Relaxed structures: P-3m1 CaCd2Sb2(0001) on P4/nmm LaOF(101)

3 cells of CaCd2Sb2(0001) on 2 of LaOF(101), with [01-10] along [010]; the film is strained by +1.1% and +0.4% in the plane and −0.4% along its normal. The learned potential PET-MAD placed the film on the substrate, for up to three pairs of terminations. DFT then relaxed up to 6 Å on each side of the interface, with the rest of the substrate held and the rest of the film rigid, and the same atoms of each slab alone.

The interface (9 Ca, 18 Cd, 24 F, 24 La, 24 O and 18 Sb atoms), relaxed in r2SCAN+rVV10:
117
Lattice="-8.1174 0 0 -4.0587 -7.0767 0 0 0 53.76" pbc="T T F"
O -10.146 -5.754 6.557
O -6.087 -5.754 6.557
F -8.113 -2.167 6.573
F -4.054 -2.167 6.573
La -8.114 -6.723 7.239
La -4.055 -6.723 7.239
La -10.148 -3.556 7.447
La -6.089 -3.556 7.447
O -8.116 -4.578 8.197
O -4.058 -4.578 8.197
F -6.087 -1.022 8.229
F -2.028 -1.022 8.229
F -8.115 -6.931 9.801
F -4.056 -6.931 9.801
O -6.088 -3.411 9.816
O -2.029 -3.411 9.816
La -8.117 -4.425 10.551
La -4.059 -4.425 10.551
La -6.092 -1.215 10.769
La -2.033 -1.215 10.769
F -10.147 -5.773 11.497
F -6.088 -5.773 11.497
O -8.117 -2.234 11.497
O -4.059 -2.234 11.497
F -8.117 -4.609 13.16
F -4.059 -4.609 13.16
O -6.088 -1.071 13.16
O -2.029 -1.071 13.16
La -8.117 -2.098 13.879
La -4.059 -2.098 13.879
La -10.147 -5.956 14.103
La -6.088 -5.956 14.103
O -8.117 -6.983 14.822
O -4.059 -6.983 14.822
F -6.088 -3.445 14.822
F -2.029 -3.445 14.822
O -10.147 -5.819 16.485
O -6.088 -5.819 16.485
F -8.117 -2.281 16.485
F -4.059 -2.281 16.485
La -8.117 -6.847 17.204
La -4.059 -6.847 17.204
La -10.147 -3.628 17.427
La -6.088 -3.628 17.427
O -8.117 -4.656 18.147
O -4.059 -4.656 18.147
F -6.088 -1.117 18.147
F -2.029 -1.117 18.147
F -8.117 -7.03 19.809
F -4.059 -7.03 19.809
O -6.088 -3.492 19.809
O -2.029 -3.492 19.809
La -8.12 -4.529 20.533
La -4.058 -4.524 20.54
La -2.035 -1.298 20.741
La -6.086 -1.289 20.762
F -10.152 -5.875 21.463
F -6.087 -5.868 21.498
O -8.119 -2.32 21.484
O -4.061 -2.326 21.516
F -8.182 -4.762 23.053
F -4.006 -4.822 23.076
O -6.081 -1.081 23.133
O -2.049 -1.116 23.104
La -8.122 -2.258 23.816
La -4.057 -2.136 23.863
La -6.059 -6.069 24.043
La -10.189 -6.042 24.106
F -6.035 -3.611 24.217
F -2.066 -3.554 24.571
O -8.12 -6.914 24.825
O -8.153 -0.089 24.83
Cd -8.012 -6.003 26.98
Cd -8.029 -0.891 26.983
Cd -4.001 -3.478 27.434
Sb -6.784 -3.446 27.526
Sb -10.653 -5.772 27.906
Sb -2.557 -1.151 27.913
Ca -5.352 -5.843 29.674
Ca -9.288 -3.454 29.711
Ca -5.337 -1.086 29.679
Sb -3.965 -3.461 31.448
Sb -8.017 -5.823 31.48
Sb -8.016 -1.09 31.478
Cd -10.734 -5.811 32.462
Cd -6.675 -3.452 32.462
Cd -2.617 -1.093 32.462
Cd -8.015 -5.809 34.43
Cd -3.957 -3.45 34.43
Cd -8.015 -1.091 34.43
Sb -10.727 -5.809 35.435
Sb -6.668 -3.45 35.435
Sb -2.609 -1.091 35.435
Ca -5.316 -5.81 37.22
Ca -9.375 -3.451 37.22
Ca -5.316 -1.092 37.22
Sb -8.023 -5.809 39.006
Sb -3.964 -3.45 39.006
Sb -8.023 -1.091 39.006
Cd -10.734 -5.811 40.009
Cd -6.675 -3.452 40.009
Cd -2.617 -1.093 40.009
Cd -8.015 -5.809 41.978
Cd -3.957 -3.45 41.978
Cd -8.015 -1.091 41.978
Sb -10.727 -5.809 42.983
Sb -6.668 -3.45 42.983
Sb -2.609 -1.091 42.983
Ca -5.319 -5.811 44.741
Ca -9.377 -3.452 44.741
Ca -5.319 -1.093 44.741
Sb -8.025 -5.809 46.701
Sb -3.966 -3.45 46.701
Sb -8.025 -1.091 46.701
Cd -10.737 -5.811 47.217
Cd -6.678 -3.452 47.217
Cd -2.62 -1.093 47.217

The strained slab of P-3m1 CaCd2Sb2(0001) alone (9 Ca, 18 Cd and 18 Sb atoms), relaxed in r2SCAN+rVV10:
45
Lattice="-8.1174 0 0 -4.0587 -7.0767 0 0 0 33.6" pbc="T T F"
Cd -8.044 -5.807 6.811
Cd -3.985 -3.448 6.811
Cd -8.044 -1.089 6.811
Sb -10.757 -5.805 7.331
Sb -6.698 -3.446 7.331
Sb -2.64 -1.087 7.331
Ca -5.338 -5.809 9.287
Ca -9.397 -3.45 9.287
Ca -5.338 -1.091 9.287
Sb -8.046 -5.808 11.054
Sb -3.987 -3.449 11.054
Sb -8.046 -1.09 11.054
Cd -10.756 -5.808 12.034
Cd -6.698 -3.45 12.034
Cd -2.639 -1.091 12.034
Cd -8.038 -5.807 14.002
Cd -3.979 -3.448 14.002
Cd -8.038 -1.089 14.002
Sb -10.749 -5.806 15.007
Sb -6.69 -3.447 15.007
Sb -2.632 -1.088 15.007
Ca -5.338 -5.807 16.792
Ca -9.397 -3.448 16.792
Ca -5.338 -1.089 16.792
Sb -8.045 -5.807 18.578
Sb -3.987 -3.448 18.578
Sb -8.045 -1.089 18.578
Cd -10.756 -5.808 19.582
Cd -6.698 -3.45 19.582
Cd -2.639 -1.091 19.582
Cd -8.038 -5.807 21.55
Cd -3.979 -3.448 21.55
Cd -8.038 -1.089 21.55
Sb -10.749 -5.806 22.555
Sb -6.69 -3.447 22.555
Sb -2.632 -1.088 22.555
Ca -5.341 -5.808 24.313
Ca -9.4 -3.449 24.313
Ca -5.341 -1.09 24.313
Sb -8.047 -5.806 26.273
Sb -3.988 -3.448 26.273
Sb -8.047 -1.089 26.273
Cd -10.759 -5.808 26.789
Cd -6.701 -3.449 26.789
Cd -2.642 -1.09 26.789
